Relaxed structures: I-42d CuInS2(110) on Pnma La2TiO5(100)

2 cells of CuInS2(110) on 2 of La2TiO5(100), with [1-10] along [010]; the film is strained by +2.5% and +0.8% in the plane and −1.7% along its normal. The learned potential PET-MAD placed the film on the substrate, for up to three pairs of terminations. DFT then relaxed up to 6 Å on each side of the interface, with the rest of the substrate held and the rest of the film rigid, and the same atoms of each slab alone.

The interface (24 Cu, 24 In, 32 La, 80 O, 48 S and 16 Ti atoms), relaxed in r2SCAN+rVV10:
224
Lattice="7.8388 0 0 0 11.378 0 0 0 57.6" pbc="T T F"
O 1.032 2.656 6.985
O 4.952 2.656 6.985
O 2.152 6.862 6.987
O 6.072 6.862 6.987
La 1.006 8.632 7.688
La 4.925 8.632 7.688
La 1.021 4.947 7.838
La 4.94 4.947 7.838
Ti 1.013 1.663 8.402
Ti 4.933 1.663 8.402
O 1.003 11.027 8.605
O 4.923 11.027 8.605
O 2.96 1.522 8.987
O 6.88 1.522 8.987
O 2.921 8.739 8.988
O 6.84 8.739 8.988
O 2.931 5.195 9.232
O 6.851 5.195 9.232
O 0.916 7.019 9.449
O 4.835 7.019 9.449
O 0.998 3.172 9.549
O 4.918 3.172 9.549
Ti 2.892 6.992 9.823
Ti 6.811 6.992 9.823
La 2.953 10.841 10.235
La 6.873 10.841 10.235
La 2.953 3.267 10.838
La 6.872 3.267 10.838
O 2.911 7.204 11.569
O 6.83 7.204 11.569
O 0.986 10.202 11.699
O 4.906 10.202 11.699
O 2.939 1.163 11.953
O 6.859 1.163 11.953
O 0.98 3.755 12.269
O 4.899 3.755 12.269
La 0.98 8.131 12.913
La 4.899 8.131 12.913
La 0.98 0.696 13.354
La 4.899 0.696 13.354
Ti 0.98 4.234 13.988
Ti 4.899 4.234 13.988
O 2.939 8.293 14.269
O 6.859 8.293 14.269
O 0.98 6.08 14.355
O 4.899 6.08 14.355
O 2.939 4.272 14.474
O 6.859 4.272 14.474
O 0.98 9.961 14.745
O 4.899 9.961 14.745
O 2.939 0.391 14.864
O 6.859 0.391 14.864
O 0.98 2.604 14.95
O 4.899 2.604 14.95
Ti 2.939 9.923 15.231
Ti 6.859 9.923 15.231
La 2.939 6.385 15.865
La 6.859 6.385 15.865
La 2.939 2.442 16.306
La 6.859 2.442 16.306
O 2.939 9.444 16.95
O 6.859 9.444 16.95
O 0.98 6.853 17.266
O 4.899 6.853 17.266
O 2.939 4.526 17.451
O 6.859 4.526 17.451
O 0.98 1.934 17.767
O 4.899 1.934 17.767
La 0.98 8.936 18.411
La 4.899 8.936 18.411
La 0.98 4.993 18.852
La 4.899 4.993 18.852
Ti 0.98 1.455 19.486
Ti 4.899 1.455 19.486
O 2.939 8.774 19.767
O 6.859 8.774 19.767
O 0.98 10.988 19.853
O 4.899 10.988 19.853
O 2.939 1.417 19.972
O 6.859 1.417 19.972
O 0.98 7.106 20.243
O 4.899 7.106 20.243
O 0.98 3.085 20.448
O 4.899 3.085 20.448
O 2.939 5.298 20.362
O 6.859 5.298 20.362
Ti 2.939 7.144 20.729
Ti 6.859 7.144 20.729
La 2.939 10.682 21.363
La 6.859 10.682 21.363
La 2.939 3.247 21.804
La 6.859 3.247 21.804
O 2.939 7.623 22.448
O 6.859 7.623 22.448
O 0.979 10.19 22.744
O 4.896 10.196 22.751
O 6.856 1.159 22.948
O 2.932 1.164 22.951
O 4.924 3.82 23.28
O 0.975 3.868 23.266
La 0.971 8.12 23.903
La 4.892 8.127 23.906
La 0.968 0.65 24.35
La 4.893 0.657 24.356
Ti 4.923 4.241 25.009
Ti 1.018 4.258 25.001
O 2.93 8.225 25.25
O 2.947 4.293 25.291
O 6.847 8.214 25.262
O 6.863 4.304 25.372
O 0.97 6.096 25.593
O 4.886 6.084 25.601
O 0.983 9.927 25.634
O 4.875 9.928 25.645
O 6.845 0.381 25.843
O 2.928 0.353 25.865
O 0.977 2.606 25.946
O 4.891 2.611 25.982
Ti 2.917 9.87 26.18
Ti 6.84 9.871 26.226
La 2.931 6.387 26.948
La 6.841 6.404 26.871
La 6.871 2.379 27.242
La 2.917 2.449 27.282
O 2.891 9.324 27.869
O 6.851 9.343 27.858
O 2.591 4.454 28.02
O 6.552 4.414 28.133
S 0.869 0.826 29.236
S 4.883 0.763 29.237
Cu 6.85 10.773 29.289
In 2.801 10.655 29.45
S 0.86 6.514 29.512
S 4.64 6.714 29.51
Cu 2.881 5.263 29.848
In 6.54 5.264 30.013
Cu 0.897 2.086 31.155
S 6.614 9.455 31.213
S 2.699 3.559 31.293
In 4.758 2.162 31.352
In 0.826 8.07 31.399
Cu 4.798 8.055 31.36
S 2.932 9.39 31.536
S 6.883 3.445 31.588
S 0.957 0.831 33.139
S 4.89 6.522 33.139
In 2.812 5.121 33.246
Cu 6.726 5.117 33.253
Cu 2.775 10.841 33.32
In 6.734 10.818 33.278
S 4.643 0.793 33.409
S 0.729 6.515 33.367
S 6.616 3.661 35.072
S 2.696 9.35 35.072
In 0.851 2.272 35.183
Cu 4.764 2.272 35.181
Cu 0.845 7.961 35.181
In 4.77 7.961 35.183
S 2.92 3.668 35.292
S 6.839 9.357 35.292
S 4.881 0.822 36.982
S 0.961 6.511 36.982
Cu 2.807 5.116 37.098
In 6.729 5.117 37.091
In 2.81 10.806 37.091
Cu 6.726 10.805 37.098
S 0.738 0.818 37.202
S 4.657 6.507 37.202
S 2.696 3.661 38.895
S 6.616 9.35 38.895
Cu 0.845 2.272 39.004
In 4.77 2.272 39.005
In 0.851 7.961 39.005
Cu 4.764 7.961 39.004
S 6.839 3.668 39.114
S 2.92 9.357 39.114
S 0.961 0.822 40.805
S 4.881 6.511 40.805
In 2.81 5.117 40.913
Cu 6.726 5.116 40.921
Cu 2.807 10.805 40.921
In 6.729 10.806 40.913
S 4.657 0.818 41.024
S 0.738 6.507 41.024
S 6.616 3.661 42.717
S 2.696 9.35 42.717
In 0.851 2.272 42.828
Cu 4.764 2.272 42.826
Cu 0.845 7.961 42.826
In 4.77 7.961 42.828
S 2.92 3.668 42.937
S 6.839 9.357 42.937
S 4.881 0.822 44.627
S 0.961 6.511 44.627
Cu 2.807 5.116 44.743
In 6.729 5.117 44.736
In 2.81 10.806 44.736
Cu 6.726 10.805 44.743
S 0.738 0.818 44.847
S 4.657 6.507 44.847
S 2.706 3.67 46.53
S 6.625 9.359 46.53
Cu 0.868 2.273 46.683
In 4.753 2.257 46.658
S 6.833 3.644 46.748
In 0.834 7.947 46.658
Cu 4.787 7.962 46.683
S 2.914 9.333 46.748
S 1.054 0.757 48.432
S 4.974 6.446 48.432
S 4.653 0.744 48.643
In 2.877 5.151 48.553
S 0.734 6.433 48.643
In 6.797 10.84 48.553
Cu 6.767 4.908 48.711
Cu 2.847 10.597 48.711
Cu 4.797 2.611 49.875
In 0.729 2.704 49.903
Cu 0.878 8.3 49.875
In 4.648 8.393 49.903
S 2.9 3.657 50.516
S 6.82 9.346 50.516
S 6.554 3.715 50.638
S 2.635 9.404 50.638

The strained slab of I-42d CuInS2(110) alone (24 Cu, 24 In and 48 S atoms), relaxed in r2SCAN+rVV10:
96
Lattice="7.8388 0 0 0 11.378 0 0 0 34.56" pbc="T T F"
S 0.64 0.868 6.615
S 4.559 6.557 6.616
S 4.851 0.805 6.706
S 0.931 6.494 6.707
Cu 2.812 5.438 7.346
In 6.591 5.543 7.31
Cu 6.732 11.128 7.346
In 2.672 11.232 7.309
Cu 0.881 2.09 8.52
Cu 4.8 7.781 8.519
S 2.678 3.588 8.596
S 6.598 9.277 8.595
In 4.819 2.297 8.679
In 0.9 7.986 8.679
S 6.918 3.602 8.796
S 2.998 9.292 8.796
S 0.953 0.796 10.483
S 4.872 6.485 10.483
In 2.786 5.106 10.587
Cu 6.736 5.101 10.562
Cu 2.817 10.79 10.562
In 6.705 10.795 10.587
S 4.649 0.825 10.707
S 0.729 6.514 10.707
S 6.607 3.657 12.393
S 2.687 9.346 12.393
In 0.842 2.268 12.504
Cu 4.755 2.268 12.502
Cu 0.836 7.957 12.502
In 4.761 7.957 12.504
S 2.911 3.664 12.613
S 6.83 9.353 12.613
S 4.872 0.818 14.303
S 0.952 6.507 14.303
Cu 2.797 5.112 14.419
In 6.72 5.112 14.412
In 2.801 10.802 14.412
Cu 6.717 10.801 14.419
S 0.728 0.814 14.523
S 4.648 6.503 14.523
S 2.687 3.657 16.216
S 6.607 9.346 16.216
Cu 0.836 2.268 16.325
In 4.761 2.268 16.326
In 0.842 7.957 16.326
Cu 4.755 7.957 16.325
S 6.83 3.664 16.436
S 2.911 9.353 16.436
S 0.952 0.818 18.126
S 4.872 6.507 18.126
In 2.801 5.112 18.235
Cu 6.717 5.112 18.242
Cu 2.797 10.801 18.242
In 6.72 10.802 18.235
S 4.648 0.814 18.346
S 0.728 6.503 18.346
S 6.607 3.657 20.039
S 2.687 9.346 20.039
In 0.842 2.268 20.149
Cu 4.755 2.268 20.148
Cu 0.836 7.957 20.148
In 4.761 7.957 20.149
S 2.911 3.664 20.258
S 6.83 9.353 20.258
S 4.872 0.818 21.948
S 0.952 6.507 21.948
Cu 2.797 5.112 22.065
In 6.72 5.112 22.057
In 2.801 10.802 22.057
Cu 6.717 10.801 22.065
S 0.728 0.814 22.168
S 4.648 6.503 22.168
S 2.696 3.666 23.852
S 6.616 9.355 23.852
Cu 0.858 2.269 24.004
In 4.744 2.253 23.979
In 0.825 7.942 23.979
Cu 4.778 7.958 24.004
S 6.824 3.64 24.069
S 2.905 9.329 24.069
S 1.045 0.752 25.753
S 4.965 6.441 25.753
In 2.868 5.146 25.875
In 6.788 10.835 25.875
S 4.644 0.74 25.964
Cu 6.757 4.904 26.032
S 0.724 6.429 25.964
Cu 2.838 10.592 26.032
Cu 4.788 2.607 27.196
In 0.72 2.7 27.225
Cu 0.869 8.296 27.196
In 4.639 8.389 27.225
S 2.891 3.653 27.837
S 6.811 9.342 27.837
S 6.545 3.711 27.959
S 2.626 9.4 27.959
